Relaxed structures: K(110) on TaC(001) (rock salt structure)

The metal film is strained to fit the substrate, and the learned potential PET-MAD placed it. DFT then relaxed the substrate's upper half and the film's two nearest planes, with the rest of the film rigid.

The strained film alone (24 K atoms), relaxed in r2SCAN+rVV10:
24
Lattice="9.4489 0 0 0 12.5986 0 0 0 32.2144" pbc="T T F"
K 2.83 2.351 15.268
K 7.463 2.364 15.289
K 0.63 6.345 15.349
K 5.471 6.365 15.321
K 3.292 10.428 15.383
K 8.034 10.417 15.401
K 5.145 0.433 19.012
K 0.422 0.46 18.998
K 3.332 4.649 19.165
K 8.045 4.639 19.2
K 1.498 8.785 19.214
K 6.234 8.774 19.214
K 1.925 2.36 22.931
K 6.649 2.36 22.931
K 0.35 6.559 22.931
K 5.074 6.559 22.931
K 3.5 10.759 22.931
K 8.224 10.759 22.931
K 0.35 0.26 26.68
K 5.074 0.26 26.68
K 3.5 4.46 26.68
K 8.224 4.46 26.68
K 1.925 8.659 26.68
K 6.649 8.659 26.68

The substrate's slab alone (48 C and 48 Ta atoms), relaxed in r2SCAN+rVV10:
96
Lattice="9.4489 0 0 0 12.5986 0 0 0 32.2144" pbc="T T F"
C 1.574 1.574 5.5
C 4.723 1.574 5.5
C 7.873 1.574 5.5
C 1.574 4.723 5.5
C 4.723 4.723 5.5
C 7.873 4.723 5.5
C 1.574 7.873 5.5
C 4.723 7.873 5.5
C 7.873 7.873 5.5
C 1.574 11.023 5.5
C 4.723 11.023 5.5
C 7.873 11.023 5.5
Ta -0.001 -0.001 5.703
Ta 3.149 -0.001 5.703
Ta 6.298 -0.001 5.703
Ta -0.001 3.149 5.703
Ta 3.149 3.149 5.703
Ta 6.298 3.149 5.703
Ta -0.001 6.299 5.703
Ta 3.149 6.299 5.703
Ta 6.298 6.299 5.703
Ta -0.001 9.448 5.703
Ta 3.149 9.448 5.703
Ta 6.298 9.448 5.703
C 0 0 7.799
C 3.15 0 7.799
C 6.299 0 7.799
Ta 1.575 1.575 7.799
Ta 4.724 1.575 7.799
Ta 7.874 1.575 7.799
C 0 3.15 7.799
C 3.15 3.15 7.799
C 6.299 3.15 7.799
Ta 1.575 4.724 7.799
Ta 4.724 4.724 7.799
Ta 7.874 4.724 7.799
C 0 6.299 7.799
C 3.15 6.299 7.799
C 6.299 6.299 7.799
Ta 1.575 7.874 7.799
Ta 4.724 7.874 7.799
Ta 7.874 7.874 7.799
C 0 9.449 7.799
C 3.15 9.449 7.799
C 6.299 9.449 7.799
Ta 1.575 11.024 7.799
Ta 4.724 11.024 7.799
Ta 7.874 11.024 7.799
Ta -0.001 0.001 9.94
Ta 3.149 0.001 9.94
Ta 6.299 0.001 9.94
Ta -0.001 3.15 9.94
Ta 3.149 3.15 9.94
Ta 6.299 3.15 9.94
Ta -0.001 6.3 9.94
Ta 3.149 6.3 9.94
Ta 6.299 6.3 9.94
Ta -0.001 9.45 9.94
Ta 3.149 9.45 9.94
Ta 6.299 9.45 9.94
C 1.574 1.576 10.061
C 4.724 1.576 10.061
C 7.874 1.576 10.061
C 1.574 4.725 10.061
C 4.724 4.725 10.061
C 7.874 4.725 10.061
C 1.574 7.875 10.061
C 4.724 7.875 10.061
C 7.874 7.875 10.061
C 1.574 11.024 10.061
C 4.724 11.024 10.061
C 7.874 11.025 10.061
Ta 1.574 1.576 12.106
Ta 4.724 1.576 12.106
Ta 7.874 1.576 12.106
Ta 1.574 4.725 12.106
Ta 4.724 4.725 12.106
Ta 7.874 4.725 12.106
Ta 1.574 7.875 12.106
Ta 4.724 7.875 12.106
Ta 7.874 7.875 12.106
Ta 1.574 11.024 12.106
Ta 4.724 11.024 12.106
Ta 7.874 11.024 12.106
C -0.001 0.001 12.293
C 3.149 0.001 12.293
C 6.299 0.001 12.293
C -0.001 3.15 12.293
C 3.149 3.15 12.293
C 6.299 3.15 12.293
C -0.001 6.3 12.293
C 3.149 6.3 12.293
C 6.299 6.3 12.293
C -0.001 9.45 12.293
C 3.149 9.45 12.293
C 6.299 9.45 12.293

The strained film alone (24 K atoms), relaxed in r2SCAN+rVV10:
24
Lattice="9.4489 0 0 0 12.5986 0 0 0 32.2144" pbc="T T F"
K 1.967 2.308 14.526
K 6.692 2.308 14.526
K 0.392 6.507 14.526
K 5.117 6.507 14.526
K 3.542 10.707 14.526
K 8.266 10.707 14.526
K 0.382 0.213 18.384
K 5.106 0.213 18.384
K 3.532 4.412 18.384
K 8.256 4.412 18.384
K 1.957 8.612 18.384
K 6.681 8.612 18.384
K 1.962 2.308 22.079
K 6.686 2.308 22.079
K 0.387 6.507 22.079
K 5.112 6.507 22.079
K 3.537 10.707 22.079
K 8.261 10.707 22.079
K 0.387 0.208 25.828
K 5.112 0.208 25.828
K 3.537 4.408 25.828
K 8.261 4.408 25.828
K 1.962 8.607 25.828
K 6.686 8.607 25.828
